Relaxed structures: F-43m NbRuSb(110) on I-42d CuAlTe2(110)

2 cells of NbRuSb(110) on 1 of CuAlTe2(110), with [1-1-2] along [1-11]; the film is strained by −2.2% and −2.8% in the plane and +2.5% along its normal. The learned potential PET-MAD placed the film on the substrate, for up to three pairs of terminations. DFT then relaxed up to 6 Å on each side of the interface, with the rest of the substrate held and the rest of the film rigid, and the same atoms of each slab alone.

The interface (9 Al, 9 Cu, 22 Nb, 22 Ru, 22 Sb and 18 Te atoms), relaxed in r2SCAN+rVV10:
102
Lattice="7.3394 0 0 -2.4061 6.9338 0 0 0 56" pbc="T T F"
Te -0.092 2.566 6.993
Te 2.344 6.087 7.335
Cu 6.935 0.307 8.034
Al 1.873 3.648 8.126
Cu -0.842 3.397 9.287
Al 3.651 0.074 9.499
Te 3.84 2.682 9.524
Te -1.187 5.999 9.508
Te 0.058 2.599 11.586
Cu 2.492 3.472 11.569
Al 4.923 6.899 11.629
Te 2.444 6.05 11.658
Cu 3.67 0 13.746
Te 3.663 2.569 13.708
Al -1.203 3.467 13.746
Te -1.166 6.098 13.784
Te 2.504 6.098 15.835
Cu 0 0 15.873
Te -0.007 2.569 15.911
Al 2.467 3.467 15.873
Al 3.67 0 18.001
Te 3.707 2.631 18.039
Cu -1.203 3.467 18.001
Te -1.21 6.036 17.963
Te 0.036 2.632 20.093
Cu 2.463 3.456 20.114
Te 2.468 6.02 20.148
Al -2.402 6.932 20.133
Te 3.691 2.52 22.163
Cu 1.267 6.892 22.219
Al -1.201 3.465 22.264
Te -1.166 6.096 22.307
Al 2.684 3.475 24.345
Te 0.073 2.535 24.374
Te 2.432 6.122 24.35
Cu 4.932 6.823 24.403
Sb -1.155 6.015 26.491
Nb 6.213 0.753 26.609
Sb 3.743 2.524 26.595
Nb 1.322 4.268 26.64
Ru -1.075 3.348 26.68
Ru 1.371 6.821 26.721
Nb 2.526 0.766 28.791
Ru 2.532 3.394 28.798
Nb 5.015 4.249 28.774
Ru -2.329 6.842 28.791
Sb 0.076 2.513 28.852
Sb 2.553 5.998 28.87
Nb 6.198 0.782 31.048
Sb 3.726 2.541 31.023
Ru -1.124 3.38 31.043
Nb 1.323 4.247 31.047
Sb -1.149 6.006 31.029
Ru 1.339 6.847 31.052
Nb 2.524 0.784 33.256
Sb 0.057 2.539 33.261
Ru 2.545 3.379 33.259
Nb 4.991 4.251 33.256
Sb 2.523 6.006 33.261
Ru -2.328 6.846 33.259
Nb 6.194 0.784 35.486
Sb 3.726 2.539 35.49
Ru -1.125 3.379 35.489
Nb 1.321 4.251 35.486
Sb -1.147 6.006 35.49
Ru 1.342 6.846 35.489
Nb 2.524 0.784 37.715
Sb 0.057 2.539 37.719
Ru 2.545 3.379 37.718
Nb 4.991 4.251 37.715
Sb 2.523 6.006 37.719
Ru -2.328 6.846 37.718
Nb 6.194 0.784 39.945
Sb 3.726 2.539 39.949
Ru -1.125 3.379 39.948
Nb 1.321 4.251 39.945
Sb -1.147 6.006 39.949
Ru 1.342 6.846 39.948
Nb 2.524 0.784 42.174
Sb 0.057 2.539 42.178
Ru 2.545 3.379 42.177
Nb 4.991 4.251 42.174
Sb 2.523 6.006 42.178
Ru -2.328 6.846 42.177
Nb 6.185 0.791 44.373
Sb 3.719 2.544 44.42
Ru -1.132 3.384 44.379
Nb 1.312 4.258 44.373
Sb -1.154 6.011 44.42
Ru 1.334 6.851 44.379
Sb 0.057 2.538 46.569
Ru 2.509 3.404 46.621
Sb 2.524 6.005 46.569
Ru -2.364 6.871 46.621
Nb 2.523 0.786 46.68
Nb 4.989 4.253 46.68
Nb 6.149 0.815 48.712
Ru -1.129 3.382 48.709
Nb 1.276 4.282 48.712
Ru 1.338 6.849 48.709
Sb 3.635 2.6 49.011
Sb -1.238 6.067 49.011

The strained slab of F-43m NbRuSb(110) alone (22 Nb, 22 Ru and 22 Sb atoms), relaxed in r2SCAN+rVV10:
66
Lattice="7.3394 0 0 -2.4061 6.9338 0 0 0 35.84" pbc="T T F"
Sb 3.618 2.616 6.54
Sb -1.255 6.083 6.54
Nb 6.179 0.793 6.959
Ru -1.12 3.376 6.954
Nb 1.307 4.26 6.959
Ru 1.346 6.843 6.954
Nb 2.597 0.731 8.96
Ru 2.558 3.369 8.993
Nb 5.064 4.198 8.96
Ru -2.314 6.836 8.993
Sb 0.118 2.495 9.074
Sb 2.585 5.961 9.074
Sb 3.756 2.517 11.223
Sb -1.117 5.984 11.223
Nb 6.23 0.757 11.254
Ru -1.093 3.356 11.25
Nb 1.357 4.224 11.254
Ru 1.374 6.823 11.25
Nb 2.555 0.761 13.459
Sb 0.087 2.517 13.464
Ru 2.575 3.356 13.462
Nb 5.021 4.228 13.459
Sb 2.554 5.984 13.464
Ru -2.297 6.823 13.462
Nb 6.224 0.761 15.689
Sb 3.757 2.517 15.693
Ru -1.094 3.356 15.692
Nb 1.352 4.228 15.689
Sb -1.116 5.984 15.693
Ru 1.372 6.823 15.692
Nb 2.555 0.761 17.918
Sb 0.087 2.517 17.922
Ru 2.575 3.356 17.921
Nb 5.021 4.228 17.918
Sb 2.554 5.984 17.922
Ru -2.297 6.823 17.921
Nb 6.224 0.761 20.148
Nb 1.352 4.228 20.148
Sb 3.757 2.517 20.152
Ru -1.094 3.356 20.151
Sb -1.116 5.984 20.152
Ru 1.372 6.823 20.151
Nb 2.555 0.761 22.377
Sb 0.087 2.517 22.381
Ru 2.575 3.356 22.38
Nb 5.021 4.228 22.377
Sb 2.554 5.984 22.381
Ru -2.297 6.823 22.38
Nb 6.215 0.769 24.576
Sb 3.749 2.521 24.623
Ru -1.102 3.361 24.582
Nb 1.343 4.236 24.576
Sb -1.123 5.988 24.623
Ru 1.365 6.828 24.582
Sb 0.088 2.515 26.772
Ru 2.539 3.381 26.824
Sb 2.554 5.982 26.772
Ru -2.333 6.848 26.824
Nb 2.553 0.764 26.883
Nb 5.02 4.231 26.883
Nb 6.179 0.792 28.915
Ru -1.099 3.36 28.912
Nb 1.307 4.259 28.915
Ru 1.368 6.827 28.912
Sb 3.665 2.578 29.214
Sb -1.208 6.045 29.214
